Relaxed structures from a DFT study of these cases:
- B in place of one Ni atom 0.3 Å below the Ni/Si-terminated NiSi(111) surface; axes b < a < c
- B in place of one Ni atom 0.5 Å below the Ni/Si-terminated NiSi(111) surface; axes b < a < c
- B in place of one Ni atom 1.7 Å below the Ni/Si-terminated NiSi(111) surface; axes b < a < c
- B in place of one Ni atom 4.0 Å below the Ni/Si-terminated NiSi(111) surface; axes b < a < c

They can include metastable forms, forms that only their symmetry keeps from distorting, and reference structures, such as a clean host or a free molecule. Many lattices were held, and may come from another functional. Learned potentials proposed many of the starting structures, and made any amorphous part.

A slab (1 B, 35 Ni and 40 Si atoms), relaxed in rev-vdW-DF2 with the first 26 atoms held:
76
Lattice="10.154 0 0 -0.47 7.5943 0 0 0 24.3" pbc="T T F"
Si 8.977 0.833 5.5
Si 3.665 4.63 5.5
Ni 1.128 0.699 5.714
Ni 5.97 4.496 5.714
Si 5.958 2.223 5.849
Si 0.646 6.02 5.849
Si 3.379 1.497 5.925
Si 8.221 5.294 5.925
Ni 8.209 3.022 6.06
Ni 2.897 6.819 6.06
Si 0.36 2.887 6.274
Si 5.202 6.684 6.274
Ni 7.278 0.711 7.01
Ni 1.966 4.508 7.01
Ni 4.285 3.147 7.279
Ni 9.127 6.944 7.279
Si 1.049 0.97 8.015
Si 5.891 4.768 8.015
Ni 3.354 0.836 8.229
Ni 8.196 4.633 8.229
Si 5.605 1.635 8.44
Si 8.184 2.361 8.365
Si 0.293 5.432 8.44
Si 2.872 6.158 8.365
Ni 0.281 3.159 8.575
Ni 5.123 6.956 8.575
Si 2.586 3.024 8.778
Si 7.427 6.818 8.778
Ni 4.194 4.651 9.548
Ni 9.503 0.85 9.551
Ni 6.498 3.292 9.809
Ni 1.18 7.091 9.802
Si 3.24 1.138 10.516
Si 8.081 4.938 10.526
Ni 0.252 4.796 10.742
Ni 5.563 1.006 10.762
Si 0.212 2.528 10.887
Si 2.502 5.572 10.944
Si 5.061 6.326 10.886
Si 7.811 1.767 10.959
Ni 2.477 3.301 11.102
Ni 7.31 7.098 11.107
Si 4.789 3.173 11.303
Si 9.627 6.963 11.313
Ni 1.518 1.003 12.025
Ni 6.374 4.833 12.057
Ni 8.673 3.448 12.263
Ni 3.374 7.259 12.263
Si 5.424 1.259 13.109
Si 0.129 5.061 13.057
Ni 2.431 4.937 13.24
Ni 7.73 1.147 13.273
Si 2.358 2.658 13.409
Si 9.96 1.929 13.467
Si 4.679 5.775 13.477
Si 7.223 6.489 13.463
Ni 4.584 3.468 13.563
Ni 9.489 7.238 13.608
Si 6.902 3.307 13.743
Si 1.663 7.108 13.762
Ni 3.693 1.151 14.55
Ni 8.546 4.921 14.469
Ni 0.677 3.584 14.835
Ni 5.561 7.409 14.966
Si 2.118 5.206 15.623
Ni 9.805 1.328 15.689
Si 7.485 1.582 15.681
B 7.204 3.737 15.699
Ni 4.504 5.17 15.676
Si 4.003 3.03 15.899
Si 1.847 1.999 16.038
Si 6.904 5.73 16.049
Si 9.214 6.652 15.959
Ni 1.273 7.351 15.956
Si 3.57 7.185 16.278
Si 9.111 3.402 16.48

A slab (1 B, 35 Ni and 40 Si atoms), relaxed in rev-vdW-DF2 with the first 26 atoms held:
76
Lattice="10.154 0 0 -0.47 7.5943 0 0 0 24.3" pbc="T T F"
Si 8.977 0.833 5.5
Si 3.665 4.63 5.5
Ni 1.128 0.699 5.714
Ni 5.97 4.496 5.714
Si 5.958 2.223 5.849
Si 0.646 6.02 5.849
Si 3.379 1.497 5.925
Si 8.221 5.294 5.925
Ni 8.209 3.022 6.06
Ni 2.897 6.819 6.06
Si 0.36 2.887 6.274
Si 5.202 6.684 6.274
Ni 7.278 0.711 7.01
Ni 1.966 4.508 7.01
Ni 4.285 3.147 7.279
Ni 9.127 6.944 7.279
Si 1.049 0.97 8.015
Si 5.891 4.768 8.015
Ni 3.354 0.836 8.229
Ni 8.196 4.633 8.229
Si 5.605 1.635 8.44
Si 8.184 2.361 8.365
Si 0.293 5.432 8.44
Si 2.872 6.158 8.365
Ni 0.281 3.159 8.575
Ni 5.123 6.956 8.575
Si 2.587 3.023 8.78
Si 7.427 6.819 8.778
Ni 4.193 4.653 9.549
Ni 9.505 0.851 9.56
Ni 6.502 3.294 9.802
Ni 1.175 7.089 9.801
Si 3.233 1.128 10.521
Si 8.086 4.942 10.521
Ni 5.56 1.002 10.759
Ni 0.255 4.8 10.754
Si 7.811 1.768 10.95
Si 0.219 2.529 10.891
Si 2.501 5.575 10.942
Si 5.053 6.329 10.887
Ni 2.479 3.298 11.106
Ni 7.308 7.098 11.108
Si 4.792 3.166 11.279
Si 9.629 6.965 11.328
Ni 1.519 1.008 12.03
Ni 6.368 4.844 12.041
Ni 8.685 3.452 12.255
Ni 3.37 7.261 12.281
Si 5.402 1.249 13.109
Si 0.119 5.071 13.079
Ni 2.417 4.93 13.229
Ni 7.719 1.16 13.272
Si 2.395 2.64 13.431
Si 9.974 1.939 13.475
Ni 4.585 3.471 13.516
Si 4.662 5.766 13.508
Si 7.216 6.49 13.455
Ni 9.486 7.248 13.623
Si 6.911 3.315 13.697
Si 1.677 7.112 13.783
Ni 8.522 4.897 14.489
Ni 3.752 1.193 14.722
Ni 0.673 3.591 14.871
Ni 5.564 7.422 14.967
Si 2.278 5.104 15.62
Ni 9.842 1.32 15.693
Si 7.526 1.502 15.655
B 7.008 3.744 15.722
Ni 4.707 5.088 15.72
Si 4.982 2.838 15.785
Si 1.906 2.031 15.932
Si 6.991 5.848 16.049
Si 9.357 6.6 15.955
Ni 1.382 7.344 15.983
Si 3.649 7.053 16.359
Si 9.004 3.405 16.474

A slab (1 B, 35 Ni and 40 Si atoms), relaxed in rev-vdW-DF2 with the first 26 atoms held:
76
Lattice="10.154 0 0 -0.47 7.5943 0 0 0 24.3" pbc="T T F"
Si 8.977 0.833 5.5
Si 3.665 4.63 5.5
Ni 1.128 0.699 5.714
Ni 5.97 4.496 5.714
Si 5.958 2.223 5.849
Si 0.646 6.02 5.849
Si 3.379 1.497 5.925
Si 8.221 5.294 5.925
Ni 8.209 3.022 6.06
Ni 2.897 6.819 6.06
Si 0.36 2.887 6.274
Si 5.202 6.684 6.274
Ni 7.278 0.711 7.01
Ni 1.966 4.508 7.01
Ni 4.285 3.147 7.279
Ni 9.127 6.944 7.279
Si 1.049 0.97 8.015
Si 5.891 4.768 8.015
Ni 3.354 0.836 8.229
Ni 8.196 4.633 8.229
Si 5.605 1.635 8.44
Si 8.184 2.361 8.365
Si 0.293 5.432 8.44
Si 2.872 6.158 8.365
Ni 0.281 3.159 8.575
Ni 5.123 6.956 8.575
Si 2.588 3.022 8.781
Si 7.427 6.82 8.779
Ni 9.5 0.853 9.552
Ni 4.199 4.648 9.551
Ni 6.507 3.289 9.805
Ni 1.181 7.09 9.806
Si 3.235 1.13 10.53
Si 8.1 4.935 10.513
Ni 5.562 0.999 10.738
Ni 0.266 4.811 10.788
Si 0.229 2.524 10.879
Si 2.521 5.581 10.931
Si 5.06 6.332 10.88
Si 7.81 1.766 10.979
Ni 2.473 3.298 11.106
Ni 7.323 7.094 11.11
Si 4.789 3.158 11.299
Si 9.636 6.985 11.322
Ni 6.364 4.808 12.005
Ni 1.544 1.016 12.073
Ni 8.693 3.466 12.259
Ni 3.385 7.254 12.289
Si 5.476 1.272 13.06
Si 0.136 5.093 13.11
Ni 2.426 4.948 13.2
Ni 7.774 1.142 13.318
Si 7.258 6.419 13.414
Si -0.095 2.042 13.458
Si 2.434 2.666 13.456
Si 4.658 5.719 13.47
Ni 4.663 3.46 13.579
Ni 9.497 7.31 13.611
Si 6.981 3.383 13.767
Si 1.687 7.113 13.839
Ni 3.791 1.15 14.573
Ni 8.623 4.939 14.591
Ni 5.558 7.35 14.819
Ni 0.86 3.619 14.922
B 9.137 1.075 15.046
Si 2.399 5.181 15.593
Si 7.184 1.438 15.674
Ni 4.745 5.166 15.742
Si 4.541 2.965 15.973
Si 9.075 3.061 15.965
Ni 6.784 3.624 16.004
Si 7.023 5.916 16.018
Si 9.381 6.94 15.971
Si 2.213 2.087 16.117
Ni 1.536 7.382 16.06
Si 3.791 7.178 16.332

A slab (1 B, 35 Ni and 40 Si atoms), relaxed in rev-vdW-DF2 with the first 26 atoms held:
76
Lattice="10.154 0 0 -0.47 7.5943 0 0 0 24.3" pbc="T T F"
Si 8.977 0.833 5.5
Si 3.665 4.63 5.5
Ni 1.128 0.699 5.714
Ni 5.97 4.496 5.714
Si 5.958 2.223 5.849
Si 0.646 6.02 5.849
Si 3.379 1.497 5.925
Si 8.221 5.294 5.925
Ni 8.209 3.022 6.06
Ni 2.897 6.819 6.06
Si 0.36 2.887 6.274
Si 5.202 6.684 6.274
Ni 7.278 0.711 7.01
Ni 1.966 4.508 7.01
Ni 4.285 3.147 7.279
Ni 9.127 6.944 7.279
Si 1.049 0.97 8.015
Si 5.891 4.768 8.015
Ni 3.354 0.836 8.229
Ni 8.196 4.633 8.229
Si 5.605 1.635 8.44
Si 8.184 2.361 8.365
Si 0.293 5.432 8.44
Si 2.872 6.158 8.365
Ni 0.281 3.159 8.575
Ni 5.123 6.956 8.575
Si 2.583 3.02 8.782
Si 7.425 6.818 8.77
Ni 9.504 0.852 9.545
Ni 4.188 4.643 9.544
Ni 6.484 3.291 9.806
Ni 1.187 7.096 9.811
Si 3.245 1.15 10.525
Si 8.064 4.943 10.513
Ni 0.232 4.802 10.731
Ni 5.568 1.019 10.789
Si 7.815 1.774 10.925
Si 0.223 2.522 10.889
Si 5.041 6.336 10.874
Si 2.486 5.555 10.954
Ni 2.453 3.303 11.111
Ni 7.302 7.09 11.09
Si 4.772 3.178 11.323
Si 9.633 6.98 11.31
Ni 6.344 4.824 12.033
Ni 1.55 1.039 12.08
Ni 8.687 3.467 12.241
Ni 3.349 7.256 12.243
Si 0.152 5.085 13.054
Ni 7.651 1.121 13.17
Si 5.244 1.259 13.212
Ni 2.442 4.948 13.291
Si 7.241 6.468 13.411
Si 9.921 1.936 13.46
Si 2.489 2.65 13.482
Si 4.651 5.785 13.462
Ni 4.664 3.496 13.598
Ni 9.495 7.265 13.576
Si 6.977 3.296 13.728
Si 1.682 7.166 13.798
Ni 8.551 4.939 14.468
Ni 0.606 3.606 14.839
Ni 5.546 7.379 14.867
Si 7.524 1.365 15.54
Ni 9.807 1.34 15.709
Si 2.095 5.25 15.666
Ni 4.46 5.229 15.703
Si 1.948 2.048 15.868
Si 4.147 2.983 15.886
Ni 6.462 3.44 15.907
Si 9.239 6.656 15.933
B 5.452 1.413 15.986
Si 6.844 5.714 15.969
Ni 1.322 7.41 15.975
Si 8.848 3.41 16.239
Si 3.625 7.423 16.249

A slab (1 B, 35 Ni and 40 Si atoms), relaxed in rev-vdW-DF2 with the first 26 atoms held:
76
Lattice="10.154 0 0 -0.47 7.5943 0 0 0 24.3" pbc="T T F"
Si 8.977 0.833 5.5
Si 3.665 4.63 5.5
Ni 1.128 0.699 5.714
Ni 5.97 4.496 5.714
Si 5.958 2.223 5.849
Si 0.646 6.02 5.849
Si 3.379 1.497 5.925
Si 8.221 5.294 5.925
Ni 8.209 3.022 6.06
Ni 2.897 6.819 6.06
Si 0.36 2.887 6.274
Si 5.202 6.684 6.274
Ni 7.278 0.711 7.01
Ni 1.966 4.508 7.01
Ni 4.285 3.147 7.279
Ni 9.127 6.944 7.279
Si 1.049 0.97 8.015
Si 5.891 4.768 8.015
Ni 3.354 0.836 8.229
Ni 8.196 4.633 8.229
Si 5.605 1.635 8.44
Si 8.184 2.361 8.365
Si 0.293 5.432 8.44
Si 2.872 6.158 8.365
Ni 0.281 3.159 8.575
Ni 5.123 6.956 8.575
Si 2.584 3.026 8.773
Si 7.427 6.805 8.773
Ni 9.506 0.835 9.554
Ni 4.189 4.653 9.561
Ni 6.488 3.302 9.788
Ni 1.177 7.091 9.806
Si 3.224 1.157 10.517
Si 8.087 4.876 10.552
Ni 5.548 1.03 10.732
Ni 0.241 4.809 10.779
Si 7.787 1.734 10.877
Si 5.009 6.376 10.86
Si 0.16 2.531 10.95
Si 2.498 5.585 10.958
Ni 2.428 3.309 11.096
Ni 7.322 7.066 11.095
Si 4.771 3.187 11.323
Si 9.634 6.945 11.332
Ni 6.285 4.873 11.954
Ni 1.549 1.006 12.059
Ni 3.376 7.291 12.27
B 8.722 2.746 12.358
Si 5.501 1.293 13.048
Si 0.143 5.043 13.13
Ni 7.777 1.099 13.263
Ni 2.479 4.944 13.25
Si 2.502 2.684 13.406
Si 7.3 6.402 13.406
Si 4.693 5.784 13.459
Si -0.037 1.933 13.564
Ni 4.837 3.476 13.608
Si 7.286 3.542 13.595
Ni 9.543 7.249 13.618
Si 1.716 7.129 13.813
Ni 3.814 1.19 14.542
Ni 8.681 5.1 14.772
Ni 5.643 7.438 14.822
Ni 0.824 3.638 14.888
Si 7.666 1.402 15.613
Si 2.308 5.237 15.652
Ni 4.684 5.198 15.676
Ni 10.048 1.432 15.795
Ni 6.772 3.612 15.808
Si 4.569 2.962 15.927
Si 2.191 2.15 16.022
Si 6.899 5.943 16.003
Si 9.472 6.83 16.04
Ni 1.509 7.469 16.013
Si 9.029 3.389 16.279
Si 3.764 7.201 16.267

A slab (1 B, 35 Ni and 40 Si atoms), relaxed in rev-vdW-DF2 with the first 26 atoms held:
76
Lattice="10.154 0 0 -0.47 7.5943 0 0 0 24.3" pbc="T T F"
Si 8.977 0.833 5.5
Si 3.665 4.63 5.5
Ni 1.128 0.699 5.714
Ni 5.97 4.496 5.714
Si 5.958 2.223 5.849
Si 0.646 6.02 5.849
Si 3.379 1.497 5.925
Si 8.221 5.294 5.925
Ni 8.209 3.022 6.06
Ni 2.897 6.819 6.06
Si 0.36 2.887 6.274
Si 5.202 6.684 6.274
Ni 7.278 0.711 7.01
Ni 1.966 4.508 7.01
Ni 4.285 3.147 7.279
Ni 9.127 6.944 7.279
Si 1.049 0.97 8.015
Si 5.891 4.768 8.015
Ni 3.354 0.836 8.229
Ni 8.196 4.633 8.229
Si 5.605 1.635 8.44
Si 8.184 2.361 8.365
Si 0.293 5.432 8.44
Si 2.872 6.158 8.365
Ni 0.281 3.159 8.575
Ni 5.123 6.956 8.575
Si 2.585 3.027 8.759
Si 7.43 6.816 8.805
Ni 9.494 0.84 9.545
Ni 4.202 4.651 9.557
Ni 6.528 3.283 9.836
Ni 1.18 7.084 9.798
Si 3.252 1.154 10.489
Si 8.096 4.862 10.572
Ni 5.562 1.025 10.741
Ni 0.236 4.796 10.755
Si 0.141 2.555 10.899
Si 2.506 5.579 10.94
Si 5.038 6.368 10.868
Si 7.85 1.812 11.063
Ni 2.45 3.307 11.058
Ni 7.323 7.113 11.14
Si 4.77 3.171 11.316
Si 9.622 6.935 11.301
Ni 1.56 0.981 11.973
Ni 6.31 4.851 11.988
Ni 3.364 7.283 12.257
Si 0.081 5.059 13.046
Si 5.45 1.284 13.083
Ni 2.406 4.916 13.219
Si 10.038 1.839 13.25
Ni 7.784 1.196 13.375
Si 2.407 2.653 13.368
Si 4.626 5.757 13.449
Si 7.198 6.441 13.446
Si 6.967 3.412 13.622
Ni 4.653 3.46 13.621
Ni 9.453 7.195 13.621
Si 1.643 7.086 13.737
Ni 3.681 1.151 14.536
B 8.751 2.82 14.541
Ni 8.514 4.883 14.624
Ni 0.589 3.541 14.736
Ni 5.501 7.397 14.854
Ni 9.763 1.37 15.636
Si 2.079 5.159 15.59
Ni 4.462 5.172 15.668
Si 7.381 1.407 15.796
Ni 6.515 3.598 15.903
Ni 1.222 7.391 15.904
Si 1.931 2.072 15.954
Si 4.321 2.937 15.96
Si 6.769 5.858 16.018
Si 9.184 6.727 15.991
Si 3.509 7.156 16.242
Si 8.851 3.386 16.635
